Relaxed structures: Fm-3m TbTe(100) on R3m BaTiO3(11-20)

6 cells of TbTe(100) on 5 of BaTiO3(11-20), with [03-1] along [1-10-4]; the film is strained by +3.0% and −2.8% in the plane and +0.3% along its normal. The learned potential PET-MAD placed the film on the substrate, for up to three pairs of terminations. DFT then relaxed up to 6 Å on each side of the interface, with the rest of the substrate held and the rest of the film rigid, and the same atoms of each slab alone.

The interface (35 Ba, 105 O, 24 Tb, 24 Te and 35 Ti atoms), relaxed in r2SCAN+rVV10:
223
Lattice="-8.0184 -5.6645 0 3.9709 -11.3289 0 0 0 44.8" pbc="T T F"
O -2.072 -12.762 6.79
O 1.929 -12.762 6.79
O -6.059 -7.097 6.79
O -2.057 -7.097 6.79
O 1.944 -7.097 6.79
Ba -4.052 -11.351 7.823
Ba -0.05 -11.351 7.823
Ba -4.036 -5.687 7.823
Ba -0.035 -5.687 7.823
Ba -0.019 -0.022 7.823
O -4.089 -14.327 7.966
Ti -2.043 -13.962 8.046
O -4.073 -8.662 7.966
O -0.072 -8.662 7.966
Ti -6.029 -8.298 8.046
Ti -2.028 -8.298 8.046
Ti 1.974 -8.298 8.046
O -4.058 -2.998 7.966
O -0.056 -2.998 7.966
Ti -2.013 -2.634 8.046
O -6.076 -10.085 9.306
O -2.075 -10.085 9.306
O 1.927 -10.085 9.306
O -6.061 -4.42 9.306
O -2.059 -4.42 9.306
O -2.077 -12.835 9.457
O -6.064 -7.171 9.457
O -2.062 -7.171 9.457
O 1.94 -7.171 9.457
O -2.047 -1.506 9.457
Ba -4.043 -14.17 10.82
O -4.108 -11.381 10.768
O -0.107 -11.381 10.768
O 3.895 -11.381 10.768
Ti -5.976 -11.25 10.764
Ti -1.974 -11.25 10.764
Ti 2.027 -11.25 10.764
Ba -4.028 -8.506 10.82
Ba -0.026 -8.506 10.82
O -4.093 -5.716 10.768
O -0.091 -5.716 10.768
Ti -5.96 -5.585 10.764
Ti -1.959 -5.585 10.764
Ba -4.012 -2.841 10.82
Ba -0.011 -2.841 10.82
O -2.078 -12.824 12.221
O -6.072 -9.991 12.185
O -2.071 -9.991 12.185
O 1.931 -9.991 12.185
O -6.065 -7.159 12.221
O -2.063 -7.159 12.221
O 1.938 -7.159 12.221
O -6.057 -4.327 12.185
O -2.055 -4.327 12.185
O -2.048 -1.495 12.221
O -4.108 -14.222 13.616
Ti -2.001 -14.107 13.616
Ba -4.035 -11.333 13.616
Ba -0.033 -11.333 13.616
O -4.093 -8.558 13.616
O -0.091 -8.558 13.616
Ti -5.987 -8.443 13.616
Ti -1.986 -8.443 13.616
Ti 2.016 -8.443 13.616
Ba -4.02 -5.668 13.616
Ba -0.018 -5.668 13.616
O -4.077 -2.893 13.616
O -0.076 -2.893 13.616
Ti -1.97 -2.778 13.616
Ba -0.003 -0.004 13.616
O -2.078 -12.824 15.012
O -6.072 -9.991 15.047
O -2.071 -9.991 15.047
O 1.931 -9.991 15.047
O -6.065 -7.159 15.012
O -2.063 -7.159 15.012
O 1.938 -7.159 15.012
O -6.057 -4.327 15.047
O -2.055 -4.327 15.047
O -2.048 -1.495 15.012
Ba -4.043 -14.165 16.443
O -4.1 -11.39 16.443
O -0.099 -11.39 16.443
Ti -5.995 -11.275 16.443
Ti -1.993 -11.275 16.443
Ti 2.008 -11.275 16.443
Ba -4.027 -8.5 16.443
Ba -0.026 -8.5 16.443
O -4.085 -5.725 16.443
O -0.083 -5.725 16.443
Ti -5.979 -5.61 16.443
Ti -1.978 -5.61 16.443
Ba -4.012 -2.836 16.443
Ba -0.01 -2.836 16.443
O -0.068 -0.061 16.443
O -6.072 -9.991 17.839
O -2.071 -9.991 17.839
O 1.931 -9.991 17.839
O -6.057 -4.327 17.839
O -2.055 -4.327 17.839
O -2.078 -12.824 17.874
O -6.065 -7.159 17.874
O -2.063 -7.159 17.874
O 1.938 -7.159 17.874
O -2.048 -1.495 17.874
O -4.108 -14.222 19.27
Ti -2.001 -14.107 19.27
Ba -4.035 -11.333 19.27
Ba -0.033 -11.333 19.27
O -4.093 -8.558 19.27
O -0.091 -8.558 19.27
Ti -5.987 -8.443 19.27
Ti -1.986 -8.443 19.27
Ti 2.016 -8.443 19.27
Ba -4.02 -5.668 19.27
Ba -0.018 -5.668 19.27
O -4.077 -2.893 19.27
O -0.076 -2.893 19.27
Ti -1.97 -2.778 19.27
Ba -0.003 -0.004 19.27
O -2.058 -12.769 20.711
O -6.04 -7.118 20.715
O -2.041 -7.13 20.697
O 1.964 -7.115 20.702
O -2.037 -4.312 20.718
O -2.031 -1.467 20.746
O -6.061 -9.951 20.773
O 1.95 -9.974 20.796
O -2.055 -9.948 20.781
O -6.04 -4.29 20.775
Ba -4.07 -14.203 22.038
Ti -2.067 -11.337 22.042
Ba 0.001 -8.547 22.045
Ti -6.027 -5.661 22.048
Ti -2.014 -5.682 21.999
Ba -3.997 -2.862 22.045
Ti 1.942 -11.346 22.119
Ba -4.051 -8.548 22.075
O -4.027 -5.727 22.146
O -0.038 -5.743 22.131
Ti 1.94 -5.649 22.071
Ba -0.037 -2.861 22.066
O -4.054 -11.369 22.166
O -0.062 -11.377 22.186
O -0.014 -0.063 22.181
O -2.042 -12.814 23.529
O -2.032 -7.172 23.531
O 1.954 -7.179 23.518
O -1.976 -4.318 23.506
O -5.994 -7.18 23.58
O -6.121 -10.016 23.668
O -2.092 -10.02 23.737
O 1.919 -10.008 23.711
O -6.028 -4.414 23.67
O -2.02 -1.454 23.711
Ti -2.035 -14.149 24.744
O -4.053 -14.27 24.849
Ti -1.852 -8.455 24.792
Ti -6.177 -8.448 24.843
Ti 2.063 -8.402 24.837
Ti -2.05 -3.07 24.832
O -3.991 -2.977 24.843
Ba -0.067 -11.461 24.919
Ba -4.035 -11.437 24.935
Ba -3.989 -5.679 24.895
Ba -0.046 -0.044 24.884
O -0.037 -8.597 25.045
O -0.038 -2.872 24.981
Ba -0.017 -5.743 25.072
O -4.365 -8.903 25.355
O -2.426 -7.45 26.202
O 2.067 -7.112 26.266
O -1.943 -4.351 26.255
O -1.919 -13.276 26.354
O -6.077 -7.206 26.466
Tb -4.105 -8.152 27.357
Te 1.56 -12.796 27.934
Te -4.411 -15.241 28.177
Te -2.731 -10.81 28.327
Tb -1.669 -4.438 28.344
Tb -1.546 -13.657 28.384
Tb 2.318 -6.882 28.377
Tb -7.251 -6.75 28.36
Te 1.345 -4.044 28.364
Te -4.559 -5.261 28.504
Te -0.671 -7.379 28.559
Tb 0.419 -10.158 28.882
Tb 1.358 -12.991 31.084
Tb -4.681 -15.035 31.231
Tb -2.371 -11.141 31.346
Tb -6.493 -9.291 31.398
Tb -0.445 -7.424 31.492
Tb -4.571 -5.561 31.498
Te -1.621 -14.041 31.64
Te -7.583 -6.496 31.564
Te -1.564 -4.519 31.642
Te -5.455 -12.122 31.658
Te -3.514 -8.352 31.658
Te 0.487 -10.252 31.859
Te -4.596 -14.936 34.489
Te 1.411 -13.048 34.489
Te -2.586 -11.16 34.489
Te -6.582 -9.272 34.489
Te -0.575 -7.384 34.489
Te -4.571 -5.495 34.489
Tb -1.596 -13.995 34.966
Tb -5.592 -12.107 34.966
Tb 0.415 -10.219 34.966
Tb -3.581 -8.331 34.966
Tb -7.578 -6.442 34.966
Tb -1.57 -4.554 34.966
Tb -4.599 -14.936 37.426
Tb 1.409 -13.048 37.426
Tb -2.588 -11.16 37.426
Tb -6.584 -9.272 37.426
Tb -0.577 -7.384 37.426
Tb -4.573 -5.495 37.426
Te -1.592 -13.992 38.072
Te -5.589 -12.103 38.072
Te 0.419 -10.215 38.072
Te -3.578 -8.327 38.072
Te -7.574 -6.439 38.072
Te -1.567 -4.551 38.072

The strained slab of Fm-3m TbTe(100) alone (24 Tb and 24 Te atoms), relaxed in r2SCAN+rVV10:
48
Lattice="-8.0184 -5.6645 0 3.9709 -11.3289 0 0 0 23.04" pbc="T T F"
Te -4.568 -14.956 6.512
Te 1.441 -13.066 6.512
Te -2.558 -11.179 6.509
Te -6.554 -9.291 6.509
Te -0.547 -7.402 6.51
Te -4.541 -5.513 6.511
Tb -1.564 -14.01 7.207
Tb -5.562 -12.123 7.206
Tb 0.444 -10.234 7.207
Tb -3.552 -8.347 7.207
Tb -7.544 -6.458 7.207
Tb -1.539 -4.57 7.206
Tb -4.568 -14.953 9.62
Tb 1.438 -13.066 9.62
Tb -2.555 -11.177 9.617
Tb -6.549 -9.288 9.618
Tb -0.544 -7.401 9.618
Tb -4.544 -5.514 9.62
Te -1.564 -14.009 10.209
Te -5.558 -12.12 10.209
Te 0.449 -10.233 10.209
Te -3.546 -8.344 10.209
Te -7.547 -6.457 10.209
Te -1.536 -4.569 10.208
Te -4.567 -14.948 12.916
Te 1.441 -13.06 12.916
Te -2.556 -11.172 12.916
Te -6.552 -9.284 12.916
Te -0.545 -7.396 12.916
Te -4.541 -5.507 12.916
Tb -1.566 -14.007 13.393
Tb -5.562 -12.119 13.393
Tb 0.445 -10.231 13.393
Tb -3.552 -8.342 13.393
Tb -7.548 -6.454 13.393
Tb -1.54 -4.566 13.393
Tb -4.569 -14.948 15.853
Tb 1.438 -13.06 15.853
Tb -2.558 -11.172 15.853
Tb -6.554 -9.284 15.853
Tb -0.547 -7.395 15.853
Tb -4.543 -5.507 15.853
Te -1.563 -14.003 16.499
Te -5.559 -12.115 16.499
Te 0.449 -10.227 16.499
Te -3.548 -8.339 16.499
Te -7.544 -6.451 16.499
Te -1.537 -4.562 16.499
